Relaxed surfaces of SrTiO3 (R-3)

Miller indices refer to the conventional cell with roughly a = 5.4 Å, c = 16.2 Å. A slab's termination, or an adsorbate's site, needn't be the most stable one. Unless it was free, the lattice is the bulk crystal's, which may come from another functional.

A (11-20) slab (24 O, 8 Sr and 8 Ti atoms), relaxed in r2SCAN:
40
Lattice="6.1246 0 0 1.4017 8.0295 0 0 0 26.6626" pbc="T T F"
O 4.944 2.705 8.346
O 3.067 5.711 8.323
Sr 5.36 5.12 8.916
O 1.107 0.741 9.092
Sr 2.491 3.094 9.221
Ti 2.286 6.875 9.425
O 6.523 7.397 9.418
Ti 5.409 1.394 9.463
O 1.517 5.172 10.478
O 3.832 1.605 10.575
O 6.207 2.363 10.879
O 3.282 6.914 10.989
O 4.496 4.538 11.131
Sr 5.705 6.837 11.771
Sr 1.833 1.089 11.943
Ti 4.691 2.856 11.984
Ti 2.655 5.242 11.987
O 2.77 3.402 12.481
O 4.274 0.943 13.113
O 1.342 5.914 13.18
O 5.613 3.071 13.549
O 3.823 6.131 13.483
O 0.994 0.613 14.182
Ti 5.197 1.159 14.679
Sr 1.93 2.926 14.72
Ti 2.51 6.803 14.676
Sr 5.584 5.207 14.892
O 6.794 7.506 15.531
O 1.882 5.131 15.674
O 3.681 1.652 15.783
O 6.056 2.41 16.087
O 3.648 6.872 16.184
Ti 4.479 2.621 17.199
O 4.766 4.647 17.244
Ti 2.879 5.17 17.238
Sr 1.272 0.92 17.442
O 2.657 3.274 17.571
Sr 5.929 6.925 17.747
O 4.943 1.31 18.317
O 2.098 6.333 18.34

A (01-12) slab (18 O, 6 Sr and 6 Ti atoms), relaxed in r2SCAN:
30
Lattice="5.3783 0 0 0 6.1246 0 0 0 26.2259" pbc="T T F"
O 4.958 3.098 7.73
Sr 2.766 4.252 7.983
O 3.835 0.381 8.22
Ti 5.259 1.536 8.578
O 1.18 0.02 8.798
O 1.662 2.436 9.318
Ti 2.634 0.914 9.777
Sr 0.081 4.381 10.071
O 4.373 1.906 10.15
O 3.129 5.05 10.442
O 2.183 0.884 11.625
O 1.132 4.093 12.243
Sr 0.037 1.789 12.275
Ti 2.7 5.127 12.285
O 3.874 3.751 12.904
O 4.194 0.012 13.322
Ti 5.367 4.761 13.941
Sr 2.652 1.974 13.951
O 1.558 5.794 13.983
O 0.506 2.88 14.601
O 4.939 4.837 15.784
O 3.695 1.857 16.075
Sr 2.608 5.507 16.155
Ti 0.055 2.849 16.449
O 1.028 1.327 16.907
O 1.509 3.743 17.428
Ti 2.808 2.227 17.647
O 4.233 3.382 18.006
Sr 5.301 5.636 18.243
O 3.11 0.665 18.496

A (0001) slab (36 O, 12 Sr and 12 Ti atoms), relaxed in r2SCAN:
60
Lattice="5.3783 0 0 0 9.3155 0 0 0 30.1087" pbc="T T F"
Sr 2.661 4.963 7.889
Sr 0.022 8.989 7.922
O 1.272 6.768 8.461
O 3.957 7.186 8.485
O 2.25 0.079 8.618
O 4.884 4.539 8.615
O 4.575 1.707 8.794
O 1.869 2.93 8.753
Ti 5.213 6.154 9.544
Ti 2.851 1.578 9.607
Ti 0.145 3.098 9.918
Ti 2.547 7.787 9.87
O 0.84 7.557 10.726
O 3.583 6.429 10.769
O 0.488 4.78 10.864
O 3.129 9.248 10.905
O 1.375 2.068 10.99
O 4.035 2.581 11.008
Sr 5.367 0.246 11.78
Sr 2.697 4.442 11.871
Sr 5.353 6.368 12.853
Sr 2.709 1.392 13.07
O 4.167 8.259 13.842
O 4.944 1.546 13.927
O 1.673 3.412 13.937
O 4.308 4.379 13.92
O 2.181 6.146 13.872
O 1.424 8.842 13.854
Ti 0.013 3.15 14.83
Ti 2.662 7.712 14.81
Ti 2.675 4.609 15.243
Ti 0.026 0.048 15.263
O 1.015 4.347 16.137
O 3.123 6.213 16.147
O 0.507 1.613 16.202
O 3.759 3.38 16.153
O 1.264 8.233 16.219
O 3.9 8.816 16.231
Sr 5.358 6.368 17.004
Sr 2.713 1.391 17.22
Sr 5.37 3.318 18.202
Sr 2.699 7.514 18.294
O 4.032 5.178 19.065
O 1.313 5.692 19.084
O 2.2 2.979 19.209
O 4.937 7.826 19.168
O 1.848 0.203 19.347
O 4.483 1.331 19.304
Ti 2.543 4.661 20.155
Ti 0.141 9.288 20.204
Ti 2.853 1.605 20.529
Ti 5.216 6.182 20.466
O 0.819 4.83 21.32
O 3.491 6.052 21.279
O 3.182 3.22 21.459
O 0.438 7.681 21.456
O 4.11 0.574 21.589
O 1.416 0.992 21.612
Sr 0.027 2.796 22.184
Sr 2.666 8.086 22.151

A (11-26) slab (36 O, 12 Sr and 12 Ti atoms), relaxed in r2SCAN:
60
Lattice="8.1509 0 0 -3.5488 8.613 0 0 0 26.8088" pbc="T T F"
O 1.404 8.403 7.629
O -0.089 5.551 7.758
O 3.046 6.009 7.942
Ti 1.365 6.717 8.093
Sr 5.112 7.102 8.237
Sr 5.901 1.341 9.113
O -0.594 3.033 9.106
O 2.666 1.783 9.399
Sr 3.548 4.156 9.386
Ti -0.418 4.875 9.48
O 5.902 5.331 9.55
O -0.022 0.392 9.566
O 0.778 6.684 9.839
Ti 0.987 2.161 9.943
O 1.323 3.996 10.312
O 3.944 6.592 10.972
Sr -0.173 8.606 11.059
O 5.946 0.371 11.354
Ti 4.205 8.396 11.422
O 4.583 3.884 11.505
O -0.711 5.194 11.488
O 0.816 1.528 11.666
Ti 5.666 5.663 11.674
Sr 1.82 5.899 11.895
O -2.169 7.519 12.011
Sr -0.087 3.401 12.93
O 3.864 1.574 12.97
Ti 4.274 3.402 13.245
O 0.892 7.574 13.344
O 2.473 4.075 13.44
O 3.846 8.604 13.369
O 5.427 5.106 13.465
Ti 5.594 0.664 13.564
O 6.004 2.492 13.839
Sr 1.804 0.665 13.879
O 0.337 5.16 14.798
Sr 4.5 6.78 14.914
O 0.901 2.538 15.143
Ti 0.654 7.016 15.135
O 5.285 0.182 15.304
O -1.121 7.485 15.321
Ti 2.115 4.283 15.387
O 3.922 3.695 15.455
Sr -1.659 4.073 15.75
O 2.375 6.088 15.836
O 0.394 0.07 16.497
Ti 0.73 1.905 16.866
O 5.541 5.995 16.97
O 1.739 3.674 17.243
O 0.417 7.348 17.259
Ti -1.414 7.804 17.329
O 7.202 2.283 17.41
Sr 2.772 8.523 17.423
O 2.312 1.033 17.703
Sr 3.967 2.725 17.695
Sr 1.208 5.577 18.571
Ti 4.954 5.963 18.716
O 3.273 6.67 18.867
O -1.743 7.128 19.051
O 4.916 4.276 19.18
